Relaxed structures from a DFT study of one Cu atom on free-standing graphene with a trivacancy

They can include metastable forms and reference structures, such as a clean host or a free molecule. Learned potentials proposed many of the starting structures, and made any amorphous part.

A slab (C69Cu, net moment 1 μB), relaxed in r2SCAN+rVV10:
70
Lattice="14.7285 0 0 -7.3642 12.7552 0 0 0 14" pbc="T T F"
C 4.902 0.115 6.987
C 7.367 0.138 6.991
C 9.829 0.158 7.006
C 12.253 0.212 7.019
C 2.353 1.398 7.006
C 4.873 1.522 6.993
C -0.093 1.557 7.021
C 7.343 1.558 6.99
C 9.798 1.572 7.002
C 12.233 1.606 7.018
C 1.143 2.196 7.017
C 3.613 2.171 7.003
C -1.258 2.321 7.021
C 6.107 2.253 6.992
C 8.564 2.275 6.993
C 11.008 2.297 7.008
C 1.199 3.639 7.02
C 3.641 3.621 7.01
C -1.251 3.719 7.017
C 6.113 3.669 6.995
C 8.568 3.693 6.989
C 11.02 3.716 7.001
C -2.478 4.424 7.006
C -0.006 4.387 7.02
C 2.43 4.354 7.019
C 4.876 4.36 7.005
C 7.341 4.395 6.99
C 9.797 4.414 6.99
C -2.463 5.83 6.997
C 0.008 5.807 7.015
C 2.454 5.783 7.021
C 4.904 5.796 7.009
C 7.357 5.822 6.99
C 9.808 5.832 6.984
C -3.689 6.538 6.984
C -1.217 6.517 7.003
C 1.237 6.51 7.019
C 3.683 6.504 7.018
C 6.139 6.532 7.001
C 8.584 6.54 6.983
C -1.204 7.93 6.996
C 1.25 7.932 7.014
C 3.701 7.932 7.019
C -3.674 7.955 6.98
C 6.167 7.972 7.004
C 8.604 7.967 6.984
C -2.429 8.632 6.984
C 0.026 8.639 7.002
C 2.48 8.645 7.017
C -4.897 8.671 6.979
C 4.93 8.653 7.015
C 7.406 8.705 6.995
C -2.411 10.044 6.981
C -4.874 10.1 6.982
C 0.033 10.061 6.997
C 2.489 10.072 7.014
C 4.946 10.079 7.017
C 7.436 10.184 7.001
C -3.614 10.734 6.979
C -1.191 10.763 6.987
C 1.252 10.776 7.004
C 3.706 10.782 7.017
C 6.159 10.763 7.014
C -5.997 10.924 6.993
C -3.682 12.136 6.986
C -1.219 12.175 6.986
C 1.239 12.193 7
C 3.717 12.211 7.015
Cu 6.717 12.496 7.019
C -4.952 12.713 6.996
